Relaxed structures: In0.5625Ga0.4375As/GaP0.3125Sb0.6875 on InP(110)

Each layer is strained to the substrate's lattice, and an alloy is one quasirandom cell.

A superlattice of the two layers (As32Ga46In18P10Sb22), relaxed in r2SCAN:
128
Lattice="8.3226 0 0 0 11.77 0 0 0 33.3956" pbc="T T T"
As 2.179 4.378 1.04
As 2.084 10.212 0.998
In 8.292 11.752 1.047
As 6.143 4.287 1.066
Ga 4.191 5.775 1.118
As 6.239 10.171 1.079
In 4.189 11.735 1.126
In 8.294 5.78 1.164
As 8.227 1.522 3.165
In 2.139 2.9 3.216
Ga 6.185 2.881 3.157
As 4.163 7.07 3.23
In 2.158 8.755 3.169
As 4.263 1.373 3.318
As 0.019 7.296 3.26
In 6.185 8.723 3.255
As 2.193 10.365 5.243
In 8.289 0.006 5.31
As 6.156 4.253 5.25
Ga 4.206 5.75 5.33
In 8.291 5.764 5.339
Ga 4.203 11.766 5.349
As 2.179 4.371 5.394
As 6.137 10.246 5.404
As 4.166 1.5 7.295
Ga 6.199 2.91 7.341
In 2.138 8.742 7.305
Ga 6.19 8.734 7.348
As 0.008 1.632 7.371
Ga 2.137 2.927 7.362
As 4.271 7.177 7.371
As 8.221 7.379 7.365
As 6.229 10.151 9.333
In 8.281 0.002 9.432
As 2.187 4.346 9.366
Ga 4.202 5.753 9.426
In 8.292 5.774 9.426
As 2.084 10.262 9.418
In 4.195 11.755 9.425
As 6.144 4.238 9.457
As 4.172 7.07 11.539
As 0.014 7.285 11.546
In 6.19 8.746 11.533
In 2.157 8.756 11.533
As 4.271 1.37 11.641
As 8.215 1.512 11.579
In 2.133 2.891 11.57
Ga 6.186 2.884 11.566
As 6.153 4.25 13.638
Ga 4.203 5.747 13.645
In 8.29 5.752 13.623
As 2.188 10.374 13.598
Ga 4.206 0.014 13.693
In 8.289 0.021 13.743
As 2.176 4.364 13.741
As 6.145 10.238 13.705
As 4.159 1.556 15.647
In 2.103 8.717 15.62
Ga 6.214 8.69 15.619
As 4.253 7.177 15.676
As 8.226 7.281 15.707
As 0.006 1.65 15.835
Ga 2.12 3.003 15.779
Ga 6.207 2.979 15.783
Ga 4.175 0.124 17.599
Ga 8.3 5.726 17.611
P 6.244 4.423 17.739
P 2.075 4.451 17.689
Sb 6.234 10.34 17.656
Ga 8.281 0.229 17.847
Ga 4.185 5.792 17.756
Sb 2.068 10.408 17.813
Ga 1.937 3.026 19.621
Sb 4.176 1.649 19.695
P 8.283 1.667 19.749
P 4.2 7.271 19.697
Sb 8.302 7.306 19.695
Ga 6.092 8.736 19.703
Ga 6.353 3.129 19.791
Ga 2.245 8.679 19.783
Ga 0.002 0.216 21.66
Ga 4.296 5.909 21.676
Ga 4.151 0.13 21.806
Sb 2.073 4.48 21.806
P 6.235 4.483 21.816
Ga 8.168 5.84 21.818
Sb 2.073 10.342 21.815
Sb 6.242 10.357 21.777
Sb 4.179 1.641 23.931
Sb 8.303 1.629 23.933
Ga 6.231 3.251 23.937
Sb 4.186 7.322 23.934
Sb 8.295 7.309 23.948
Ga 2.058 8.86 23.962
Ga 6.262 8.906 23.957
Ga 2.089 3.163 24.083
Ga 4.174 0.098 26.007
P 6.248 4.473 26.05
Ga 8.312 5.728 26.027
P 2.071 4.482 26.063
Ga 4.176 5.808 26.146
Sb 2.073 10.351 26.106
Sb 6.244 10.356 26.097
Ga 8.297 0.195 26.165
P 8.295 1.667 28.033
Ga 1.938 3.033 27.962
Sb 4.165 1.653 28.071
Ga 6.354 3.121 28.073
P 4.197 7.271 28.083
Sb 8.308 7.311 28.087
Ga 2.247 8.675 28.136
Ga 6.094 8.714 28.115
Ga 0.002 0.201 29.931
Ga 4.299 5.91 30.049
P 6.238 4.484 30.122
Ga 4.153 0.109 30.155
Sb 2.073 4.488 30.15
Ga 8.167 5.848 30.211
Sb 2.076 10.339 30.167
Sb 6.243 10.357 30.172
Sb 8.296 1.612 32.168
Ga 6.219 3.199 32.19
Sb 4.192 1.587 32.282
Sb 4.2 7.316 32.32
Sb 8.286 7.379 32.309
Ga 2.103 3.087 32.359
Ga 2.088 8.876 32.354
Ga 6.235 8.94 32.395
